Relaxed structures from a DFT study of an N dangling bond (backed by two Si) near the interface of Si3N4 on the polar faces of Al0.25Ga0.75N

They can include metastable forms and reference structures, such as a clean host or a free molecule. Learned potentials proposed many of the starting structures, and made any amorphous part.

A reaction's end (Al20Ga55H22N146Si50, net moment 1 μB), relaxed in r2SCAN:
293
Lattice="11.4786 0 0 -0.4415 11.4701 0 -0.3003 -0.2072 23.7841" pbc="T T T"
H 7.27 10.322 0.019
N 10.196 1.203 0.476
N 0.042 6.633 0.54
N 9.175 4.41 0.683
N 6.99 1.983 0.782
N 3.832 2.717 0.835
N 0.749 3.524 0.84
N 6.088 5.029 0.77
N 2.125 8.9 0.837
N 10.561 9.683 0.817
N 4.303 11.082 0.778
N 1.635 0.419 0.943
N 3.101 5.808 0.944
N 8.303 7.372 0.917
N 5.243 8.044 0.907
N 7.467 10.425 1.004
Ga 8.741 2.5 1.242
Ga 10.139 7.86 1.328
Al 9.248 10.971 1.31
Ga 6.535 0.281 1.423
Ga 3.359 0.896 1.436
Al 0.404 1.681 1.354
Ga 5.688 3.19 1.398
Ga 10.951 4.875 1.4
Ga 7.835 5.574 1.445
Al 4.763 6.272 1.449
Ga 1.791 7.051 1.372
Al 0.839 10.19 1.409
Ga 2.579 4.1 1.455
Ga 6.986 8.635 1.539
Ga 3.901 9.332 1.493
N 9.227 10.94 3.229
N 0.358 1.757 3.27
N 8.79 2.517 3.251
N 10.965 4.848 3.311
N 10.102 7.844 3.289
N 0.861 10.078 3.32
N 6.527 0.208 3.37
N 3.49 0.957 3.382
N 5.662 3.323 3.356
N 2.576 4.058 3.403
N 7.825 5.549 3.367
N 4.824 6.331 3.37
N 1.736 7.114 3.369
N 6.947 8.615 3.447
N 3.896 9.322 3.418
Ga 1.684 0.447 3.917
Ga 10.097 1.244 3.939
Ga 6.997 2.015 3.93
Ga 9.202 4.288 3.95
Al 3.042 5.831 3.922
Ga 10.547 9.651 3.926
Ga 3.902 2.756 3.986
Ga 0.805 3.52 3.964
Al 6.087 5.058 3.972
Ga -0.033 6.611 3.989
Ga 8.332 7.345 3.974
Al 5.216 8.08 4.011
Al 2.136 8.858 3.994
Ga 7.455 10.436 3.966
Ga 4.344 11.145 4.032
N 2.999 5.846 5.848
N 1.694 0.462 5.89
N 10.097 1.229 5.892
N 6.988 1.959 5.901
N 3.895 2.752 5.929
N 0.775 3.546 5.919
N 9.253 4.302 5.9
N 6.107 5.045 5.857
N -0.03 6.56 5.94
N 8.336 7.362 5.91
N 5.191 8.131 5.891
N 2.164 8.854 5.896
N 10.536 9.654 5.878
N 7.423 10.457 5.918
N 4.369 11.131 5.983
Al 6.548 0.215 6.529
Ga 8.762 2.501 6.511
Ga 5.67 3.261 6.532
Ga 2.57 4.053 6.522
Al 10.983 4.804 6.521
Ga 7.874 5.559 6.495
Ga 4.774 6.322 6.516
Al 1.722 7.097 6.49
Ga 10.114 7.876 6.529
Ga 6.977 8.645 6.502
Al 3.893 9.367 6.522
Ga 0.832 10.147 6.548
Ga 9.212 10.918 6.54
Ga 3.453 0.966 6.561
Ga 0.385 1.739 6.557
N 6.538 0.217 8.433
N 10.993 4.792 8.417
N 7.828 5.555 8.431
N 1.728 7.098 8.38
N 6.946 8.627 8.446
N 3.923 9.33 8.412
N 3.423 1.003 8.525
N 0.419 1.701 8.529
N 8.758 2.503 8.454
N 5.632 3.285 8.491
N 2.613 4.008 8.483
N 4.828 6.317 8.475
N 10.107 7.913 8.471
N 0.848 10.193 8.522
N 9.213 10.916 8.492
Ga 9.2 4.313 9.028
Al 6.108 5.034 9.049
Ga -0.037 6.605 9.024
Ga 8.316 7.362 9.013
Al 5.223 8.092 9.029
Ga 10.088 1.237 9.109
Ga 6.981 1.999 9.091
Al 3.9 2.758 9.102
Ga 0.843 3.518 9.131
Ga 3.022 5.816 9.09
Ga 2.155 8.859 9.113
Ga 7.429 10.409 9.082
Ga 4.31 11.136 9.063
Al 1.72 0.455 9.169
Ga 10.561 9.694 9.189
N 6.129 5.003 10.943
N -0.015 6.646 10.946
N 8.345 7.384 10.921
N 5.212 8.089 10.916
N 3.904 2.766 11.002
N 9.195 4.314 10.951
N 2.966 5.843 11.037
N 7.433 10.411 11.043
N 4.263 11.051 11.003
N 1.691 0.456 11.097
N 10.069 1.297 11.054
N 7.04 1.981 11.063
N 0.82 3.496 11.13
N 2.181 8.808 11.081
N 10.56 9.757 11.209
Ga 10.971 4.87 11.519
Ga 6.466 0.166 11.587
Al 8.786 2.58 11.578
Ga 5.671 3.232 11.632
Ga 7.86 5.623 11.578
Ga 4.784 6.274 11.558
Ga 10.099 7.902 11.602
Ga 6.984 8.598 11.563
Al 3.93 9.269 11.608
Ga 3.48 0.971 11.708
Al 0.353 1.709 11.654
Al 1.671 7.073 11.676
Ga 2.605 4.059 11.782
Ga 9.132 11.026 11.756
Ga 0.945 10.118 11.87
H 0.227 1.509 13.231
H 3.747 1.131 13.29
N 6.088 -0.007 13.416
N 8.939 2.948 13.387
N 10.799 5.205 13.443
N 8.075 5.774 13.492
N 5.008 6.111 13.456
N 1.395 7.154 13.548
N 9.992 7.821 13.495
N 6.978 8.285 13.451
N 4.056 8.694 13.557
N 5.573 3.142 13.723
N 2.954 4.278 13.655
N 9.02 -0.005 13.801
N 1.572 9.834 13.816
H 6.546 3.386 13.945
H -0.014 4.537 13.865
Si 9.154 4.572 13.919
H 4.261 9.629 13.95
Si 8.395 7.418 14.006
Si 5.487 7.62 14.045
Si -0.213 6.844 14.116
Si 4.556 4.656 14.212
H 0.445 2.649 14.292
Si 2.382 8.346 14.317
Si 5.588 1.332 14.434
H 9.319 10.97 14.353
Si 6.952 11.177 14.48
Si 8.833 1.719 14.562
N 0.552 3.391 14.997
N 7.25 1.379 15.129
Si 2.172 3.901 15.116
Si 0.888 10.604 15.11
N 1.516 0.806 15.378
N 10.662 10.647 15.533
N 9.233 4.351 15.587
N 3.361 2.736 15.705
N 8.462 7.856 15.715
N 4.647 0.455 15.762
N 10.09 1.843 15.766
N 5.686 7.655 15.757
N 6.585 10.176 15.789
N 4.706 4.831 15.947
N -0.383 6.795 15.869
Si 10.624 3.461 16.026
N 2.804 8.047 16.007
Si -0.11 0.808 16.137
Si 3.014 1.175 16.144
H 9.071 5.141 16.197
N 1.948 5.257 16.243
Si 7.033 8.588 16.298
Si 4.522 3.341 16.84
Si 9.803 7.585 16.751
Si 4.367 7.93 16.75
N 1.277 10.021 16.751
Si 5.263 10.863 16.777
H 6.381 2.039 16.931
H 7.929 3.197 17.034
Si 0.5 5.755 17.006
Si 3.44 5.396 17.054
Si -0.374 10.198 17.153
N 4.24 9.576 17.389
N 11.075 4.207 17.472
Si 2.503 9.166 17.453
N 5.651 2.335 17.585
H 6.815 6.03 17.701
N 2.583 1.352 17.793
N 10.294 8.916 17.797
N -0.155 0.314 17.862
N 9.399 6.432 17.944
N 6.849 0.119 18.033
N 4.052 6.702 17.954
N 7.081 8.767 18.011
N 3.482 4.007 18.056
H 2.015 0.62 18.192
H 8.809 2.147 18.408
N 0.607 6.75 18.442
Si 7.931 5.991 18.66
Si 7.37 10.361 18.738
Si 2.663 2.732 18.796
Si 10.07 3.884 18.92
Si 5.912 1.271 19.015
N 9.646 2.205 18.994
N 8.371 4.441 19.234
Si 10.57 6.512 19.227
N 2.105 8.851 19.193
Si 10.359 0.684 19.284
N 8.975 10.669 19.367
Si 10.108 9.295 19.501
Si 6.498 8.128 19.575
Si 4.274 6.279 19.677
N 4.975 -0.063 19.817
N 1.292 3.028 19.829
Si 1.605 7.269 19.797
N 10.938 4.981 19.937
N 3.802 2.307 19.987
N 5.424 4.906 20.02
N 2.565 5.861 20.134
N 7.496 6.868 20.107
N 4.891 7.926 20.128
N 6.395 2.479 20.229
N 9.901 7.769 20.174
N 6.636 9.756 20.177
Si 7.113 4.042 20.305
N 2.138 0.32 20.37
Si 1.715 10.064 20.439
Si 1.13 4.656 20.476
N -0.03 9.889 20.456
Si 4.891 3.375 20.611
Si 3.77 0.745 20.655
Si 4.779 9.738 20.662
Si 1.124 1.597 20.914
N 10.984 0.935 21.004
H -0.391 10.701 20.973
Si 8.694 7.376 21.326
N 0.706 7.371 21.419
H 0.164 8.234 21.377
N 3.135 9.877 21.536
Si 7.26 10.096 21.774
N 8.364 0.286 22.018
N 7.345 4.32 22.044
N 0.776 4.831 22.189
N 9.546 6.031 22.22
N 8.209 8.751 22.179
N 4.07 0.944 22.334
N 4.506 3.65 22.27
N 5.529 10.148 22.266
H 7.56 0.829 22.355
Si 9.804 1.259 22.376
N 1.665 2.297 22.4
N 10.106 3.039 22.38
H 5.471 6.143 22.397
Si -0.162 6.244 22.503
Si 8.956 4.407 22.692
Si 5.762 4.752 22.8
Si 4.048 10.829 22.813
Si 3.421 2.415 22.899
Si 0.369 3.352 22.901
H 1.901 8.673 23.599
H 10.207 9.453 23.576
H 7.945 7.323 23.69
H 4.972 7.896 23.67

A reaction's end (Al20Ga55H22N146Si50, net moment 1 μB), relaxed in r2SCAN:
293
Lattice="11.4786 0 0 -0.4415 11.4701 0 -0.3003 -0.2072 23.7841" pbc="T T T"
H 7.268 10.314 0.02
N 10.194 1.2 0.475
N 0.038 6.632 0.541
N 9.169 4.405 0.673
N 6.99 1.977 0.777
N 3.832 2.718 0.826
N 0.746 3.523 0.84
N 6.094 5.024 0.764
N 2.124 8.898 0.835
N 10.561 9.681 0.816
N 4.302 11.078 0.78
N 1.634 0.417 0.941
N 3.101 5.805 0.938
N 8.303 7.371 0.918
N 5.243 8.041 0.905
N 7.466 10.422 1.004
Ga 8.739 2.497 1.241
Ga 10.139 7.859 1.33
Al 9.248 10.967 1.31
Ga 6.534 0.276 1.423
Ga 3.358 0.897 1.431
Al 0.403 1.679 1.352
Ga 5.687 3.186 1.392
Ga 10.947 4.872 1.396
Ga 7.836 5.571 1.443
Al 4.764 6.267 1.443
Ga 1.791 7.048 1.369
Al 0.839 10.188 1.407
Ga 2.579 4.097 1.451
Ga 6.985 8.631 1.54
Ga 3.9 9.328 1.493
N 8.789 2.515 3.249
N 9.226 10.937 3.228
N 0.357 1.754 3.268
N 10.963 4.846 3.308
N 10.102 7.843 3.289
N 0.861 10.076 3.318
N 6.527 0.206 3.369
N 3.491 0.955 3.378
N 5.662 3.32 3.351
N 2.576 4.056 3.399
N 7.825 5.547 3.365
N 4.825 6.328 3.366
N 1.736 7.111 3.366
N 6.947 8.613 3.448
N 3.897 9.319 3.417
Ga 1.684 0.445 3.914
Ga 10.096 1.241 3.938
Ga 6.996 2.013 3.93
Ga 9.201 4.286 3.949
Al 3.042 5.828 3.92
Ga 10.546 9.65 3.925
Ga 3.903 2.754 3.984
Ga 0.805 3.518 3.96
Al 6.087 5.055 3.97
Ga -0.033 6.609 3.987
Ga 8.331 7.343 3.974
Al 5.216 8.077 4.011
Al 2.137 8.855 3.992
Ga 7.455 10.434 3.966
Ga 4.343 11.143 4.03
N 3 5.843 5.845
N 1.695 0.46 5.887
N 10.096 1.227 5.89
N 6.987 1.958 5.9
N 3.897 2.75 5.926
N 0.776 3.544 5.915
N 9.253 4.3 5.899
N 6.107 5.042 5.855
N -0.03 6.558 5.937
N 8.335 7.36 5.91
N 5.192 8.129 5.891
N 2.165 8.852 5.893
N 10.535 9.652 5.876
N 7.421 10.456 5.918
N 4.37 11.129 5.981
Al 6.547 0.213 6.531
Ga 8.761 2.499 6.511
Ga 5.67 3.259 6.533
Ga 2.571 4.05 6.52
Al 10.984 4.802 6.518
Ga 7.873 5.557 6.495
Ga 4.775 6.319 6.516
Al 1.723 7.095 6.487
Ga 10.113 7.874 6.527
Ga 6.977 8.644 6.504
Al 3.894 9.366 6.522
Ga 0.832 10.144 6.543
Ga 9.21 10.915 6.541
Ga 3.455 0.963 6.561
Ga 0.385 1.738 6.551
N 6.537 0.217 8.435
N 10.995 4.791 8.414
N 7.827 5.554 8.431
N 1.731 7.096 8.376
N 6.946 8.628 8.448
N 3.924 9.331 8.413
N 3.424 1 8.523
N 0.418 1.7 8.52
N 8.758 2.502 8.453
N 5.633 3.284 8.492
N 2.615 4.005 8.482
N 4.831 6.315 8.475
N 10.107 7.911 8.467
N 0.846 10.189 8.514
N 9.21 10.913 8.493
Ga 9.202 4.313 9.024
Ga -0.035 6.605 9.018
Ga 8.316 7.361 9.012
Al 5.224 8.09 9.029
Ga 10.09 1.235 9.105
Ga 6.982 1.997 9.096
Al 3.902 2.754 9.105
Ga 0.845 3.514 9.126
Al 6.109 5.032 9.051
Ga 3.024 5.814 9.087
Ga 2.155 8.858 9.108
Ga 7.425 10.412 9.09
Ga 4.311 11.136 9.072
Al 1.717 0.451 9.159
Ga 10.56 9.693 9.185
N 9.2 4.316 10.946
N 6.131 5.001 10.947
N -0.011 6.648 10.939
N 8.345 7.383 10.92
N 5.213 8.086 10.916
N 10.071 1.295 11.047
N 3.909 2.761 11.005
N 2.97 5.843 11.035
N 4.265 11.052 11.014
N 1.68 0.449 11.074
N 7.043 1.983 11.07
N 0.825 3.492 11.126
N 2.182 8.808 11.077
N 7.423 10.419 11.055
N 10.558 9.754 11.203
Ga 10.979 4.87 11.509
Ga 6.456 0.177 11.615
Al 0.355 1.702 11.645
Al 8.795 2.581 11.573
Ga 5.672 3.229 11.635
Ga 7.865 5.622 11.579
Ga 4.786 6.273 11.559
Ga 10.102 7.901 11.597
Ga 6.986 8.598 11.561
Al 3.93 9.269 11.602
Ga 3.46 0.964 11.722
Al 1.674 7.073 11.672
Ga 2.611 4.056 11.776
Ga 9.133 11.026 11.752
Ga 0.944 10.12 11.86
H 0.24 1.49 13.224
H 3.594 1.096 13.287
N 8.976 2.947 13.376
N 10.818 5.214 13.428
N 6.985 8.284 13.449
N 6.083 0.056 13.459
N 8.086 5.768 13.495
N 5.017 6.116 13.46
N 1.403 7.157 13.545
N 9.997 7.822 13.492
N 2.964 4.292 13.647
N 4.065 8.701 13.555
N 9.043 -0.009 13.79
N 5.596 3.16 13.758
N 1.575 9.834 13.816
H 0.002 4.542 13.851
Si 9.183 4.573 13.911
H 4.269 9.638 13.942
H 6.565 3.445 13.953
Si 8.401 7.416 14.003
Si 5.495 7.627 14.043
Si -0.205 6.848 14.111
Si 4.556 4.669 14.22
H 0.468 2.637 14.281
Si 2.388 8.349 14.313
H 9.335 10.955 14.34
Si 5.697 1.408 14.517
Si 6.977 11.197 14.486
Si 8.885 1.724 14.555
N 0.567 3.392 14.973
Si 2.172 3.919 15.101
Si 0.89 10.593 15.113
N 7.329 1.391 15.156
N 1.523 0.791 15.392
N 10.664 10.639 15.539
N 9.292 4.353 15.568
N 3.331 2.74 15.695
N 8.466 7.858 15.711
N 4.715 0.559 15.847
N 10.124 1.842 15.769
N 5.693 7.657 15.757
N 6.599 10.18 15.784
N -0.379 6.806 15.867
Si 10.658 3.461 16.016
N 4.67 4.829 15.956
N 2.811 8.052 16.004
Si -0.101 0.796 16.146
Si 2.997 1.194 16.175
H 9.083 5.113 16.196
N 1.938 5.267 16.235
Si 7.04 8.59 16.297
H 6.913 4.34 16.498
H 7.2 3.685 16.687
Si 9.805 7.587 16.747
Si 4.372 7.938 16.744
Si 4.467 3.324 16.841
N 1.277 10.011 16.754
Si 5.306 10.876 16.796
Si 0.494 5.76 17.005
Si 3.422 5.41 17.057
Si -0.371 10.187 17.158
N 4.247 9.594 17.368
N 11.088 4.206 17.471
Si 2.511 9.17 17.458
N 5.418 2.205 17.649
H 6.795 6.095 17.722
N 2.529 1.365 17.811
N 10.29 8.912 17.802
N -0.153 0.303 17.871
N 9.396 6.433 17.937
N 6.879 0.101 18.039
N 4.043 6.717 17.952
N 7.086 8.761 18.013
N 3.45 4.025 18.067
H 1.873 0.678 18.156
N 0.601 6.75 18.446
H 8.758 2.127 18.46
Si 7.927 6.004 18.654
Si 2.633 2.741 18.813
Si 7.384 10.344 18.75
Si 10.062 3.882 18.903
Si 5.914 1.219 18.982
N 9.633 2.201 18.977
N 8.349 4.434 19.188
Si 10.56 6.514 19.225
N 2.109 8.85 19.195
Si 10.354 0.683 19.287
N 8.979 10.665 19.379
Si 10.111 9.292 19.507
Si 6.494 8.122 19.579
Si 4.258 6.29 19.675
N 4.966 -0.059 19.822
N 1.234 3.025 19.817
Si 1.598 7.269 19.801
N 10.91 4.983 19.935
N 5.409 4.919 20.007
N 3.705 2.344 20.068
N 6.351 2.503 20.129
N 2.556 5.863 20.137
N 7.493 6.861 20.114
N 4.884 7.928 20.128
N 9.892 7.767 20.175
N 6.633 9.75 20.181
Si 7.093 4.057 20.271
N 2.13 0.312 20.382
Si 1.715 10.062 20.445
Si 1.098 4.651 20.472
N -0.03 9.88 20.464
Si 4.858 3.391 20.59
Si 3.758 0.758 20.658
Si 4.771 9.737 20.668
Si 1.117 1.595 20.916
N 10.977 0.929 21.005
H -0.39 10.696 20.976
Si 8.69 7.373 21.331
N 0.697 7.369 21.422
H 0.158 8.236 21.383
N 3.132 9.867 21.543
Si 7.255 10.092 21.779
N 8.356 0.285 22.022
N 7.346 4.292 22.015
N 0.762 4.83 22.186
N 9.537 6.027 22.221
N 8.205 8.748 22.183
N 4.072 0.938 22.337
N 4.525 3.645 22.265
N 5.526 10.144 22.269
H 7.563 0.811 22.412
Si 9.801 1.254 22.377
N 1.661 2.299 22.398
N 10.106 3.033 22.377
H 5.5 6.136 22.389
Si -0.171 6.243 22.506
Si 8.954 4.396 22.68
Si 5.774 4.742 22.794
Si 4.044 10.825 22.816
Si 3.423 2.416 22.886
Si 0.365 3.349 22.901
H 1.902 8.671 23.598
H 10.207 9.45 23.576
H 7.945 7.323 23.691
H 4.973 7.896 23.668

A reaction's end (Al20Ga55H22N146Si50, net moment 1 μB), relaxed in r2SCAN:
293
Lattice="11.4786 0 0 -0.4415 11.4701 0 -0.3003 -0.2072 23.7841" pbc="T T T"
H 7.27 10.322 0.016
N 10.196 1.202 0.472
N 0.041 6.633 0.538
N 9.173 4.41 0.678
N 6.989 1.983 0.778
N 3.831 2.717 0.833
N 0.748 3.524 0.836
N 6.089 5.029 0.765
N 2.125 8.9 0.834
N 10.562 9.683 0.814
N 4.303 11.082 0.775
N 1.635 0.419 0.94
N 3.101 5.807 0.94
N 8.303 7.373 0.915
N 5.243 8.044 0.904
N 7.467 10.425 1.001
Ga 8.74 2.5 1.238
Ga 10.139 7.859 1.326
Al 9.248 10.97 1.308
Ga 6.535 0.28 1.42
Ga 3.358 0.896 1.434
Al 0.404 1.681 1.351
Ga 5.687 3.191 1.394
Ga 10.95 4.874 1.396
Ga 7.834 5.574 1.442
Al 4.763 6.271 1.445
Ga 1.791 7.051 1.369
Al 0.839 10.19 1.406
Ga 2.578 4.1 1.452
Ga 6.986 8.635 1.537
Ga 3.901 9.332 1.49
N 8.789 2.517 3.248
N 9.227 10.939 3.226
N 0.357 1.757 3.266
N 10.964 4.848 3.308
N 10.102 7.844 3.286
N 0.86 10.078 3.317
N 6.527 0.208 3.367
N 3.49 0.956 3.38
N 5.661 3.323 3.352
N 2.575 4.058 3.4
N 7.824 5.549 3.364
N 4.824 6.331 3.367
N 1.735 7.114 3.366
N 6.947 8.615 3.445
N 3.896 9.322 3.415
Ga 1.683 0.447 3.915
Ga 10.097 1.244 3.937
Ga 6.997 2.016 3.927
Ga 9.201 4.288 3.947
Al 3.042 5.831 3.92
Ga 10.546 9.651 3.924
Ga 3.902 2.756 3.983
Ga 0.804 3.52 3.962
Al 6.087 5.058 3.969
Ga -0.033 6.611 3.987
Ga 8.332 7.345 3.971
Al 5.216 8.08 4.009
Al 2.136 8.858 3.991
Ga 7.455 10.436 3.964
Ga 4.343 11.145 4.029
N 2.999 5.846 5.846
N 1.693 0.462 5.888
N 10.097 1.229 5.89
N 6.988 1.96 5.898
N 3.895 2.752 5.926
N 0.775 3.546 5.917
N 9.252 4.302 5.897
N 6.106 5.044 5.855
N -0.031 6.56 5.938
N 8.336 7.362 5.908
N 5.191 8.131 5.888
N 2.164 8.854 5.893
N 10.536 9.653 5.876
N 7.422 10.457 5.916
N 4.369 11.131 5.981
Al 6.547 0.215 6.528
Ga 8.761 2.501 6.51
Ga 5.67 3.261 6.53
Ga 2.57 4.053 6.519
Al 10.983 4.803 6.519
Ga 7.874 5.559 6.494
Ga 4.774 6.321 6.514
Al 1.722 7.097 6.488
Ga 10.113 7.875 6.527
Ga 6.977 8.645 6.5
Al 3.893 9.367 6.52
Ga 0.831 10.147 6.545
Ga 9.211 10.918 6.538
Ga 3.453 0.965 6.559
Ga 0.385 1.739 6.554
N 6.537 0.217 8.432
N 10.993 4.792 8.415
N 7.828 5.555 8.43
N 1.728 7.098 8.377
N 6.946 8.627 8.444
N 3.923 9.331 8.41
N 3.423 1.003 8.522
N 0.418 1.701 8.525
N 8.758 2.504 8.452
N 5.632 3.285 8.488
N 2.612 4.008 8.48
N 4.829 6.317 8.473
N 10.107 7.913 8.469
N 0.847 10.193 8.518
N 9.213 10.916 8.491
Ga 9.2 4.313 9.027
Al 6.108 5.034 9.048
Ga -0.037 6.605 9.023
Ga 8.316 7.361 9.011
Al 5.223 8.092 9.026
Ga 10.088 1.237 9.108
Ga 6.981 2 9.09
Al 3.9 2.758 9.1
Ga 0.843 3.518 9.129
Ga 3.022 5.816 9.087
Ga 2.155 8.859 9.11
Ga 7.428 10.41 9.081
Ga 4.31 11.136 9.062
Al 1.719 0.455 9.166
Ga 10.56 9.694 9.187
N 6.13 5.002 10.941
N -0.015 6.646 10.945
N 8.344 7.383 10.92
N 5.211 8.089 10.913
N 3.904 2.766 10.999
N 9.196 4.314 10.951
N 2.966 5.843 11.034
N 7.431 10.413 11.043
N 4.264 11.051 11.003
N 1.687 0.455 11.09
N 10.069 1.298 11.053
N 7.04 1.983 11.062
N 0.819 3.495 11.128
N 2.181 8.808 11.078
N 10.559 9.756 11.206
Ga 10.971 4.869 11.52
Ga 6.465 0.169 11.588
Al 8.787 2.581 11.58
Ga 5.67 3.231 11.631
Ga 7.861 5.623 11.579
Ga 4.785 6.275 11.553
Ga 10.1 7.902 11.6
Ga 6.984 8.598 11.56
Al 3.929 9.27 11.605
Ga 3.475 0.97 11.709
Al 0.353 1.707 11.651
Al 1.671 7.073 11.674
Ga 2.605 4.058 11.778
Ga 9.132 11.026 11.753
Ga 0.944 10.119 11.867
H 0.229 1.507 13.229
H 3.712 1.123 13.286
N 6.092 0.01 13.42
N 8.942 2.948 13.389
N 10.802 5.205 13.445
N 6.979 8.286 13.448
N 8.079 5.774 13.494
N 5.009 6.113 13.45
N 1.396 7.154 13.546
N 9.993 7.821 13.493
N 4.058 8.697 13.555
N 5.572 3.144 13.724
N 2.951 4.28 13.652
N 9.022 -0.004 13.8
N 1.573 9.834 13.814
H -0.01 4.537 13.865
Si 9.158 4.572 13.924
H 4.261 9.632 13.948
H 6.542 3.399 13.951
Si 8.396 7.419 14.005
Si 5.488 7.622 14.042
Si -0.211 6.846 14.114
Si 4.551 4.662 14.207
H 0.453 2.644 14.29
Si 2.383 8.347 14.314
Si 5.606 1.345 14.448
H 9.322 10.97 14.351
Si 6.956 11.181 14.481
Si 8.84 1.72 14.563
N 0.559 3.384 14.996
N 7.262 1.382 15.143
Si 2.176 3.902 15.116
Si 0.894 10.605 15.109
N 1.523 0.807 15.378
N 10.667 10.649 15.533
N 9.241 4.347 15.594
N 3.371 2.74 15.706
N 8.463 7.86 15.712
N 4.656 0.464 15.767
N 10.094 1.84 15.769
N 5.686 7.656 15.754
N 6.586 10.178 15.788
N 4.683 4.849 15.939
N -0.385 6.798 15.868
Si 10.633 3.456 16.024
N 2.804 8.047 16.005
Si -0.103 0.808 16.137
Si 3.022 1.18 16.143
H 7.09 4.075 16.134
H 9.099 5.145 16.198
N 1.939 5.256 16.242
Si 7.033 8.59 16.296
Si 9.803 7.59 16.749
Si 4.368 7.929 16.747
Si 4.536 3.354 16.837
N 1.281 10.022 16.75
Si 5.265 10.866 16.777
H 6.409 2.065 16.936
Si 0.494 5.755 17.005
Si 3.428 5.401 17.054
Si -0.369 10.2 17.153
N 4.242 9.577 17.386
N 11.077 4.207 17.47
Si 2.506 9.166 17.453
N 5.676 2.357 17.588
H 6.803 6.055 17.696
N 2.59 1.354 17.79
N 10.296 8.919 17.795
N -0.149 0.317 17.863
N 9.396 6.434 17.939
N 6.849 0.122 18.033
N 4.045 6.705 17.953
N 7.081 8.768 18.009
N 3.485 4.01 18.053
H 2.026 0.62 18.191
N 0.603 6.748 18.443
H 8.746 2.138 18.494
Si 7.924 5.993 18.647
Si 7.368 10.361 18.737
Si 2.666 2.735 18.792
Si 10.059 3.886 18.906
Si 5.91 1.275 19.014
N 9.638 2.205 18.979
N 8.351 4.428 19.194
Si 10.564 6.512 19.225
N 2.104 8.85 19.191
Si 10.357 0.685 19.277
N 8.974 10.672 19.363
Si 10.107 9.297 19.499
Si 6.499 8.125 19.573
Si 4.269 6.279 19.675
N 4.974 -0.062 19.814
N 1.291 3.028 19.822
Si 1.602 7.269 19.795
N 10.924 4.978 19.932
N 3.803 2.307 19.983
N 5.421 4.905 20.017
N 2.56 5.861 20.13
N 7.497 6.862 20.102
N 4.89 7.924 20.127
N 6.395 2.478 20.232
N 9.898 7.771 20.171
N 6.636 9.755 20.175
Si 7.107 4.046 20.293
N 2.137 0.32 20.366
Si 1.714 10.064 20.437
Si 1.12 4.654 20.468
N -0.032 9.889 20.455
Si 4.89 3.373 20.611
Si 3.769 0.745 20.652
Si 4.778 9.737 20.659
Si 1.122 1.598 20.908
N 10.983 0.937 20.998
H -0.392 10.704 20.97
Si 8.693 7.375 21.323
N 0.703 7.371 21.417
H 0.161 8.235 21.376
N 3.134 9.877 21.533
Si 7.258 10.095 21.773
N 8.363 0.285 22.014
N 7.346 4.324 22.033
N 0.771 4.831 22.183
N 9.545 6.031 22.217
N 8.206 8.749 22.177
H 7.559 0.83 22.349
N 4.068 0.944 22.331
N 4.505 3.651 22.268
N 5.528 10.148 22.263
Si 9.803 1.258 22.372
N 1.664 2.298 22.395
N 10.105 3.038 22.377
H 5.47 6.144 22.392
Si -0.164 6.244 22.501
Si 8.955 4.407 22.687
Si 5.763 4.754 22.795
Si 4.046 10.829 22.81
Si 3.42 2.416 22.896
Si 0.367 3.352 22.896
H 1.9 8.673 23.597
H 10.208 9.452 23.574
H 7.945 7.324 23.687
H 4.972 7.896 23.667
